Relaxed structures from a DFT study of Si on Ir's site at the antiphase boundary on (110) in IrAl (Pm-3m)

They can include metastable forms and reference structures, such as a clean host or a free molecule. Learned potentials proposed many of the starting structures, and made any amorphous part.

A guest at one site (Al66Ir65Si), relaxed in r2SCAN:
132
Lattice="0 8.4674 0 -8.9811 0 0 -1.4968 0.7234 23.4705" pbc="T T T"
Ir -8.978 1.725 0.928
Ir -5.985 1.726 0.928
Ir -2.991 1.726 0.927
Al -7.482 3.842 0.934
Al -4.489 3.843 0.933
Al -1.494 3.842 0.933
Ir -8.978 5.96 0.929
Ir -5.985 5.96 0.93
Ir -2.991 5.96 0.927
Al -7.482 8.076 0.936
Al -4.488 8.076 0.936
Al -1.495 8.076 0.936
Ir -8.98 3.832 3.036
Ir -5.987 3.833 3.037
Ir -2.994 3.833 3.032
Ir -8.98 8.066 3.039
Ir -5.988 8.067 3.04
Ir -2.993 8.066 3.036
Al -7.483 1.715 3.058
Al -4.491 1.714 3.056
Al -1.497 1.714 3.056
Al -7.484 5.949 3.059
Al -4.49 5.951 3.056
Al -1.496 5.95 3.056
Ir -8.983 1.702 5.145
Ir -5.988 1.702 5.149
Ir -2.997 1.701 5.14
Ir -8.982 5.935 5.148
Ir -2.996 5.939 5.142
Al -7.485 3.818 5.176
Al -4.484 3.819 5.169
Al -1.507 3.819 5.167
Ir -5.987 5.937 5.151
Al -7.485 8.055 5.185
Al -4.494 8.054 5.183
Al -1.496 8.053 5.182
Ir -8.998 3.786 7.234
Ir -5.976 3.788 7.238
Ir -2.997 3.798 7.239
Ir -2.998 8.035 7.245
Al -7.489 1.682 7.326
Al -4.493 1.686 7.326
Al -1.51 1.686 7.305
Al -7.484 5.928 7.311
Al -4.486 5.923 7.32
Al -1.506 5.922 7.312
Ir -8.981 8.043 7.258
Ir -5.992 8.047 7.267
Al -7.487 3.829 9.297
Ir -8.993 5.822 9.349
Ir -8.989 1.572 9.417
Ir -3 1.579 9.356
Ir -5.978 5.813 9.365
Ir -2.99 5.795 9.366
Al -1.526 7.948 9.446
Ir -6.028 1.608 9.455
Al -4.476 3.733 9.469
Al -1.501 3.732 9.462
Al -7.482 7.945 9.468
Al -4.479 7.962 9.452
Si -7.627 2.451 11.324
Al -5.92 0.38 11.682
Al -2.985 0.451 11.651
Al -5.997 4.647 11.664
Al -2.979 4.634 11.662
Al -8.958 4.705 11.664
Ir -4.464 6.813 11.746
Al -9.053 8.783 11.677
Ir -4.492 2.596 11.754
Ir -1.361 2.589 11.757
Ir -7.463 6.809 11.767
Ir -1.529 6.801 11.753
Al -5.993 2.508 13.747
Al -8.951 2.507 13.804
Al -2.969 2.492 13.771
Al -8.976 6.721 13.792
Al -5.966 6.724 13.793
Al -2.992 6.718 13.804
Ir -7.475 8.887 13.806
Ir -7.467 4.602 13.87
Ir -4.484 4.598 13.851
Ir -1.478 4.599 13.852
Ir -1.483 8.848 13.862
Ir -4.481 8.855 13.857
Ir -7.471 2.482 15.944
Al -8.971 4.604 15.928
Al -5.974 4.602 15.926
Al -2.985 4.596 15.917
Al -8.968 8.838 15.923
Al -5.98 8.841 15.917
Al -2.986 8.834 15.928
Ir -4.48 2.481 15.957
Ir -1.488 2.481 15.962
Ir -7.475 6.743 15.968
Ir -4.485 6.716 15.957
Ir -1.485 6.715 15.957
Al -8.971 2.475 18.042
Al -5.977 2.474 18.042
Al -2.988 2.474 18.044
Al -8.974 6.711 18.048
Al -5.98 6.712 18.049
Al -2.986 6.707 18.046
Ir -7.476 4.59 18.06
Ir -4.483 4.592 18.066
Ir -1.489 4.591 18.065
Ir -7.476 8.836 18.072
Ir -4.483 8.822 18.067
Ir -1.49 8.823 18.067
Ir -7.478 2.47 20.179
Ir -4.485 2.466 20.174
Ir -1.49 2.466 20.174
Al -8.975 4.583 20.166
Al -5.981 4.583 20.166
Al -2.987 4.583 20.167
Ir -7.478 6.7 20.173
Ir -4.484 6.699 20.176
Ir -1.49 6.699 20.176
Al -8.975 8.818 20.168
Al -5.981 8.818 20.168
Al -2.988 8.817 20.167
Al -8.977 2.458 22.286
Al -5.983 2.458 22.287
Al -2.989 2.458 22.285
Ir -7.48 4.577 22.287
Ir -4.486 4.574 22.286
Ir -1.492 4.575 22.287
Al -8.977 6.692 22.287
Al -5.983 6.692 22.287
Al -2.989 6.692 22.287
Ir -7.48 8.808 22.288
Ir -4.486 8.809 22.287
Ir -1.492 8.808 22.287

A guest at one site (Al66Ir65Si), relaxed in r2SCAN:
132
Lattice="0 8.4674 0 -8.9811 0 0 -1.4968 0.7234 23.4705" pbc="T T T"
Ir -8.973 1.724 0.929
Ir -5.979 1.726 0.931
Ir -2.985 1.725 0.929
Al -7.477 3.841 0.94
Al -4.482 3.841 0.94
Al -1.489 3.841 0.939
Ir -8.973 5.958 0.93
Ir -5.979 5.957 0.932
Ir -2.985 5.958 0.93
Al -7.477 8.074 0.936
Al -4.482 8.074 0.936
Al -1.489 8.074 0.935
Ir -8.973 3.836 3.036
Ir -5.979 3.836 3.038
Ir -2.986 3.836 3.037
Ir -8.973 8.069 3.034
Ir -5.98 8.069 3.034
Ir -2.985 8.07 3.034
Al -7.476 1.719 3.056
Al -4.482 1.718 3.055
Al -1.489 1.718 3.055
Al -7.476 5.951 3.06
Al -4.483 5.951 3.06
Al -1.489 5.951 3.06
Ir -8.974 1.71 5.139
Ir -5.979 1.71 5.138
Ir -2.985 1.71 5.139
Ir -8.972 5.941 5.143
Ir -5.98 5.942 5.144
Ir -2.985 5.943 5.143
Al -7.476 3.828 5.182
Al -4.483 3.828 5.182
Al -1.488 3.828 5.182
Al -7.476 8.057 5.175
Al -4.484 8.057 5.173
Al -1.487 8.057 5.173
Ir -8.971 3.813 7.245
Ir -5.982 3.813 7.245
Ir -2.985 3.814 7.244
Ir -8.973 8.037 7.236
Ir -5.979 8.038 7.236
Ir -2.985 8.04 7.232
Al -7.476 1.696 7.293
Al -4.475 1.7 7.301
Al -1.495 1.699 7.303
Al -7.476 5.929 7.329
Al -4.487 5.925 7.32
Al -1.484 5.926 7.321
Ir -8.976 1.604 9.323
Ir -5.975 1.604 9.321
Ir -2.986 1.589 9.352
Ir -8.973 5.825 9.389
Ir -5.979 5.825 9.387
Ir -2.985 5.816 9.367
Al -7.476 7.979 9.437
Al -4.463 7.962 9.41
Al -1.506 7.963 9.413
Al -7.474 3.736 9.463
Al -4.483 3.741 9.456
Al -1.488 3.74 9.459
Al -9.087 0.467 11.522
Al -5.855 0.467 11.511
Al -2.983 0.453 11.644
Al -8.963 4.678 11.671
Al -5.986 4.677 11.67
Al -2.982 4.689 11.658
Ir -7.473 2.53 11.806
Ir -4.474 2.608 11.758
Ir -1.488 2.607 11.762
Ir -4.492 6.844 11.75
Ir -1.471 6.846 11.752
Ir -7.472 6.942 11.834
Si -7.455 8.839 13.494
Al -8.984 2.511 13.82
Al -5.961 2.521 13.818
Al -2.985 2.479 13.804
Al -8.995 6.692 13.834
Al -5.952 6.683 13.834
Al -2.985 6.73 13.798
Ir -7.475 4.617 13.87
Ir -4.469 4.612 13.87
Ir -1.496 4.613 13.87
Ir -4.534 8.84 13.852
Ir -1.453 8.84 13.855
Al -8.975 4.59 15.949
Al -5.976 4.59 15.949
Al -2.984 4.59 15.937
Al -8.916 8.825 15.875
Al -6.033 8.825 15.884
Al -2.987 8.825 15.916
Ir -7.475 2.487 15.975
Ir -4.489 2.463 15.962
Ir -1.481 2.462 15.962
Ir -7.475 6.695 15.982
Ir -4.485 6.715 15.969
Ir -1.484 6.716 15.969
Al -2.985 2.457 18.048
Al -8.969 2.462 18.058
Al -5.982 2.462 18.059
Ir -7.476 4.578 18.115
Ir -4.48 4.578 18.075
Ir -1.49 4.578 18.075
Al -8.969 6.696 18.06
Al -5.982 6.696 18.061
Al -2.985 6.702 18.053
Ir -7.476 8.812 18.061
Ir -4.486 8.813 18.065
Ir -1.483 8.813 18.065
Ir -7.476 2.445 20.192
Ir -4.481 2.456 20.18
Ir -1.489 2.456 20.18
Al -8.973 4.573 20.18
Al -5.979 4.573 20.18
Al -2.986 4.573 20.175
Ir -7.476 6.7 20.194
Ir -4.481 6.69 20.181
Ir -1.489 6.689 20.182
Al -8.972 8.807 20.168
Al -5.98 8.807 20.168
Al -2.985 8.808 20.16
Al -8.973 2.45 22.292
Al -5.979 2.45 22.292
Al -2.986 2.451 22.289
Ir -7.476 4.568 22.294
Ir -4.482 4.569 22.293
Ir -1.489 4.568 22.293
Al -8.974 6.687 22.293
Al -5.978 6.687 22.293
Al -2.986 6.686 22.291
Ir -7.476 8.803 22.298
Ir -4.481 8.803 22.288
Ir -1.49 8.803 22.288

A guest at one site (Al66Ir65Si), relaxed in r2SCAN:
132
Lattice="0 8.4674 0 -8.9811 0 0 -1.4968 0.7234 23.4705" pbc="T T T"
Ir -8.978 1.724 0.92
Ir -5.982 1.725 0.93
Ir -2.987 1.724 0.92
Al -7.48 3.839 0.933
Al -4.485 3.839 0.933
Al -1.492 3.84 0.93
Ir -8.977 5.958 0.925
Ir -5.983 5.958 0.928
Ir -2.988 5.958 0.925
Al -7.48 8.076 0.933
Al -4.485 8.076 0.933
Al -1.492 8.075 0.931
Al -1.492 1.72 3.049
Ir -8.977 3.838 3.029
Ir -5.983 3.839 3.031
Ir -2.988 3.838 3.028
Ir -8.977 8.072 3.029
Ir -5.983 8.071 3.032
Ir -2.989 8.072 3.029
Al -7.48 1.72 3.051
Al -4.485 1.72 3.05
Al -7.48 5.954 3.053
Al -4.485 5.954 3.053
Al -1.492 5.954 3.053
Ir -8.976 1.714 5.134
Ir -5.983 1.714 5.134
Ir -2.989 1.715 5.133
Ir -8.976 5.947 5.135
Ir -5.983 5.947 5.136
Ir -2.989 5.946 5.134
Al -7.479 3.83 5.172
Al -4.486 3.83 5.171
Al -1.491 3.83 5.171
Al -7.479 8.063 5.174
Al -4.486 8.063 5.173
Al -1.492 8.063 5.173
Ir -8.975 3.813 7.234
Ir -5.984 3.813 7.234
Ir -2.989 3.814 7.231
Ir -8.976 8.046 7.233
Ir -5.983 8.046 7.233
Ir -2.988 8.046 7.23
Al -7.48 1.699 7.306
Al -4.486 1.699 7.304
Al -1.492 1.7 7.304
Al -7.479 5.936 7.311
Al -4.486 5.936 7.307
Al -1.491 5.936 7.308
Ir -8.976 1.581 9.349
Ir -5.984 1.581 9.349
Ir -2.989 1.577 9.348
Al -7.479 3.744 9.434
Al -4.482 3.748 9.42
Al -1.495 3.747 9.422
Ir -8.977 5.825 9.358
Ir -5.979 5.824 9.357
Ir -2.988 5.828 9.351
Al -7.478 7.971 9.444
Al -4.485 7.972 9.441
Al -1.491 7.972 9.442
Al -8.974 0.447 11.642
Al -5.98 0.446 11.641
Al -2.985 0.434 11.644
Al -8.974 4.687 11.645
Al -5.98 4.686 11.643
Al -2.985 4.703 11.641
Ir -7.48 2.608 11.71
Ir -4.446 2.61 11.685
Ir -1.521 2.61 11.691
Ir -4.491 6.839 11.743
Ir -1.478 6.839 11.744
Ir -7.477 6.84 11.767
Al -9.055 2.49 13.678
Al -5.895 2.49 13.666
Al -2.987 2.484 13.778
Al -8.964 6.718 13.796
Al -5.989 6.718 13.794
Al -2.985 6.72 13.782
Ir -7.475 0.448 13.911
Ir -7.476 4.538 13.904
Ir -4.48 4.608 13.854
Ir -1.492 4.607 13.856
Ir -4.484 8.838 13.862
Ir -1.488 8.839 13.863
Si -7.46 2.451 15.691
Ir -4.542 2.463 15.941
Ir -1.45 2.464 15.944
Al -8.981 4.6 15.945
Al -5.971 4.609 15.945
Al -2.988 4.566 15.925
Al -2.987 8.829 15.928
Ir -7.478 6.697 15.962
Ir -4.473 6.696 15.961
Ir -1.498 6.696 15.961
Al -8.99 8.785 15.95
Al -5.963 8.776 15.951
Al -8.924 2.457 17.999
Al -6.03 2.457 18.008
Al -2.99 2.456 18.027
Al -2.986 6.688 18.049
Ir -7.478 4.594 18.085
Ir -4.49 4.563 18.063
Ir -1.485 4.562 18.063
Al -8.976 6.689 18.065
Al -5.981 6.689 18.065
Ir -7.478 8.788 18.08
Ir -4.487 8.812 18.068
Ir -1.487 8.813 18.067
Ir -7.479 2.45 20.168
Ir -4.489 2.451 20.166
Ir -1.487 2.451 20.166
Al -8.972 4.569 20.172
Al -5.985 4.569 20.172
Al -2.988 4.562 20.16
Ir -7.478 6.686 20.222
Ir -4.482 6.684 20.177
Ir -1.495 6.683 20.177
Al -8.971 8.8 20.172
Al -5.986 8.801 20.172
Al -2.987 8.807 20.163
Al -8.975 2.449 22.28
Al -5.983 2.449 22.279
Al -2.988 2.449 22.272
Ir -7.479 4.556 22.297
Ir -4.484 4.566 22.284
Ir -1.493 4.566 22.284
Al -8.976 6.683 22.292
Al -5.982 6.683 22.292
Al -2.989 6.683 22.286
Ir -7.479 8.81 22.299
Ir -4.484 8.8 22.284
Ir -1.493 8.799 22.284

A guest at one site (Al66Ir65Si), relaxed in r2SCAN:
132
Lattice="0 8.4674 0 -8.9811 0 0 -1.4968 0.7234 23.4705" pbc="T T T"
Ir -8.973 1.729 0.938
Ir -5.98 1.732 0.938
Ir -2.985 1.729 0.938
Al -1.489 3.844 0.943
Ir -8.975 5.964 0.941
Ir -2.983 5.964 0.942
Al -7.471 8.079 0.949
Al -4.487 8.079 0.949
Al -1.488 8.082 0.944
Al -7.473 3.849 0.951
Al -4.486 3.849 0.951
Ir -5.979 5.968 0.974
Ir -8.974 3.843 3.046
Ir -2.985 3.843 3.046
Ir -8.974 8.076 3.046
Ir -2.985 8.077 3.046
Al -7.476 1.725 3.067
Al -4.483 1.725 3.067
Al -1.489 1.725 3.065
Ir -5.98 3.837 3.056
Al -7.477 5.959 3.074
Al -4.483 5.96 3.074
Al -1.489 5.959 3.07
Ir -5.98 8.084 3.056
Ir -8.974 1.717 5.152
Ir -5.98 1.717 5.158
Ir -2.985 1.717 5.152
Al -7.477 3.832 5.192
Al -4.482 3.832 5.192
Al -1.489 3.833 5.19
Ir -8.974 5.951 5.154
Ir -5.98 5.951 5.156
Ir -2.986 5.951 5.154
Al -7.477 8.068 5.192
Al -4.483 8.068 5.192
Al -1.489 8.067 5.19
Al -7.477 1.703 7.325
Al -4.482 1.703 7.326
Al -1.489 1.702 7.325
Ir -8.974 3.815 7.252
Ir -5.98 3.816 7.253
Ir -2.986 3.814 7.252
Al -7.477 5.937 7.326
Al -4.482 5.937 7.326
Al -1.489 5.936 7.326
Ir -8.974 8.049 7.252
Ir -5.98 8.049 7.254
Ir -2.986 8.049 7.252
Ir -8.972 1.585 9.372
Ir -5.979 1.583 9.372
Ir -2.986 1.584 9.372
Ir -8.975 5.819 9.372
Ir -5.981 5.818 9.372
Ir -2.986 5.817 9.371
Al -7.476 3.74 9.455
Al -4.482 3.74 9.455
Al -1.489 3.74 9.456
Al -7.477 7.973 9.457
Al -4.482 7.972 9.456
Al -1.49 7.974 9.457
Al -8.971 0.447 11.66
Al -5.977 0.447 11.66
Al -2.983 0.446 11.66
Ir -7.473 2.604 11.743
Ir -4.482 2.603 11.742
Ir -1.484 2.603 11.743
Al -8.971 4.682 11.661
Al -5.977 4.682 11.66
Al -2.983 4.681 11.66
Ir -7.473 6.837 11.746
Ir -4.481 6.836 11.745
Ir -1.486 6.836 11.744
Al -8.971 2.484 13.789
Al -5.977 2.484 13.788
Al -2.983 2.484 13.78
Al -8.971 6.718 13.79
Al -5.977 6.718 13.791
Al -2.983 6.718 13.792
Ir -7.473 4.604 13.864
Ir -4.479 4.606 13.865
Ir -1.486 4.607 13.865
Ir -7.473 8.841 13.863
Ir -4.479 8.838 13.865
Ir -1.486 8.838 13.865
Al -8.969 4.589 15.928
Al -5.978 4.59 15.928
Al -2.983 4.591 15.931
Al -8.969 8.818 15.928
Al -5.978 8.818 15.928
Al -2.982 8.816 15.929
Ir -7.473 2.468 15.96
Ir -4.47 2.469 15.951
Ir -1.495 2.469 15.953
Ir -7.473 6.705 15.961
Ir -4.48 6.702 15.968
Ir -1.485 6.702 15.967
Al -9.005 2.461 18.003
Al -5.941 2.462 17.999
Al -2.984 2.46 18.059
Ir -7.473 4.55 18.092
Ir -4.479 4.577 18.076
Ir -1.487 4.577 18.077
Al -8.963 6.693 18.051
Al -5.985 6.693 18.051
Al -2.983 6.693 18.053
Ir -7.473 8.837 18.1
Ir -4.479 8.808 18.074
Ir -1.487 8.808 18.075
Si -7.467 2.434 20.094
Ir -4.528 2.451 20.176
Ir -1.449 2.452 20.178
Al -8.974 4.588 20.188
Al -5.974 4.591 20.188
Al -2.984 4.554 20.18
Ir -7.475 6.686 20.185
Ir -4.472 6.685 20.186
Ir -1.495 6.685 20.186
Al -8.987 8.775 20.186
Al -5.961 8.77 20.186
Al -2.984 8.818 20.178
Al -8.957 2.457 22.294
Al -5.993 2.458 22.298
Al -2.986 2.455 22.284
Ir -7.475 4.585 22.309
Ir -4.484 4.568 22.297
Ir -1.487 4.568 22.297
Al -8.968 6.689 22.311
Al -5.983 6.689 22.311
Al -2.984 6.687 22.3
Ir -7.475 8.802 22.295
Ir -4.482 8.807 22.298
Ir -1.487 8.808 22.297

A guest at one site (Al66Ir65Si), relaxed in r2SCAN:
132
Lattice="0 8.4674 0 -8.9811 0 0 -1.4968 0.7234 23.4705" pbc="T T T"
Ir -8.975 1.728 0.935
Ir -5.982 1.724 0.928
Ir -2.988 1.728 0.935
Al -1.491 3.845 0.944
Ir -8.975 5.963 0.933
Ir -5.982 5.972 0.925
Ir -2.988 5.963 0.933
Al -1.491 8.079 0.932
Al -7.472 3.845 0.951
Al -4.491 3.846 0.951
Al -7.488 8.079 0.967
Al -4.475 8.08 0.967
Ir -8.977 3.842 3.044
Ir -2.987 3.842 3.045
Ir -8.98 8.075 3.049
Ir -5.982 8.077 3.046
Ir -2.984 8.074 3.048
Al -7.476 1.726 3.067
Al -4.488 1.726 3.067
Al -1.492 1.724 3.063
Ir -5.982 3.842 3.064
Al -7.476 5.955 3.067
Al -4.489 5.956 3.067
Al -1.492 5.956 3.063
Ir -8.977 1.716 5.15
Ir -5.982 1.711 5.157
Ir -2.988 1.715 5.151
Al -7.479 3.831 5.192
Al -4.485 3.831 5.192
Al -1.492 3.831 5.189
Ir -8.977 5.948 5.15
Ir -2.988 5.948 5.15
Ir -5.983 5.954 5.156
Al -7.479 8.065 5.189
Al -4.485 8.065 5.189
Al -1.492 8.065 5.192
Al -7.479 1.701 7.324
Al -4.484 1.701 7.324
Al -1.492 1.701 7.324
Ir -8.977 3.813 7.251
Ir -5.983 3.813 7.252
Ir -2.988 3.813 7.251
Al -7.48 5.935 7.323
Al -4.485 5.935 7.324
Al -1.492 5.934 7.324
Ir -8.976 8.047 7.25
Ir -5.982 8.047 7.254
Ir -2.988 8.046 7.251
Ir -8.975 1.582 9.37
Ir -5.982 1.582 9.371
Ir -2.988 1.582 9.37
Ir -8.975 5.816 9.37
Ir -5.984 5.815 9.37
Ir -2.989 5.815 9.371
Al -7.479 3.737 9.455
Al -4.485 3.737 9.454
Al -1.492 3.738 9.455
Al -7.479 7.971 9.455
Al -4.485 7.971 9.455
Al -1.492 7.971 9.455
Al -8.974 0.445 11.658
Al -5.98 0.445 11.658
Al -2.985 0.445 11.658
Ir -7.475 2.601 11.743
Ir -4.483 2.6 11.743
Ir -1.488 2.6 11.742
Al -8.974 4.679 11.659
Al -5.979 4.679 11.658
Al -2.986 4.678 11.658
Ir -7.477 6.834 11.742
Ir -4.483 6.833 11.743
Ir -1.489 6.834 11.743
Al -8.974 2.481 13.789
Al -5.979 2.481 13.79
Al -2.986 2.482 13.789
Al -8.974 6.715 13.789
Al -5.979 6.715 13.789
Al -2.986 6.715 13.789
Ir -7.476 4.603 13.861
Ir -4.482 4.603 13.862
Ir -1.489 4.603 13.862
Ir -7.477 8.836 13.859
Ir -4.483 8.837 13.863
Ir -1.489 8.837 13.862
Al -8.973 4.584 15.921
Al -5.979 4.585 15.922
Al -2.985 4.585 15.924
Al -8.973 8.819 15.924
Al -5.98 8.819 15.924
Al -2.986 8.818 15.922
Ir -7.476 2.462 15.957
Ir -4.482 2.467 15.963
Ir -1.489 2.467 15.963
Ir -7.476 6.705 15.956
Ir -4.482 6.7 15.963
Ir -1.489 6.7 15.963
Al -8.97 2.46 18.047
Al -5.983 2.461 18.046
Ir -7.476 4.573 18.049
Al -8.971 6.69 18.046
Al -5.982 6.689 18.046
Al -2.986 6.691 18.05
Al -2.986 2.459 18.05
Ir -4.481 4.574 18.069
Ir -1.49 4.574 18.068
Ir -7.476 8.807 18.067
Ir -4.478 8.808 18.064
Ir -1.494 8.809 18.065
Al -8.983 8.804 20.146
Al -5.97 8.804 20.146
Ir -7.477 2.444 20.188
Ir -4.483 2.453 20.18
Ir -1.49 2.453 20.18
Al -8.968 4.57 20.162
Al -5.986 4.57 20.162
Al -2.986 4.571 20.169
Ir -7.477 6.692 20.184
Ir -4.483 6.688 20.178
Ir -1.489 6.687 20.178
Al -2.986 8.804 20.181
Al -2.987 2.438 22.293
Al -8.984 2.479 22.293
Al -5.971 2.478 22.293
Ir -7.478 4.57 22.292
Ir -4.476 4.57 22.292
Ir -1.499 4.57 22.292
Al -8.984 6.661 22.291
Al -5.972 6.661 22.29
Al -2.987 6.702 22.291
Si -7.478 8.804 22.292
Ir -4.525 8.803 22.292
Ir -1.449 8.804 22.292
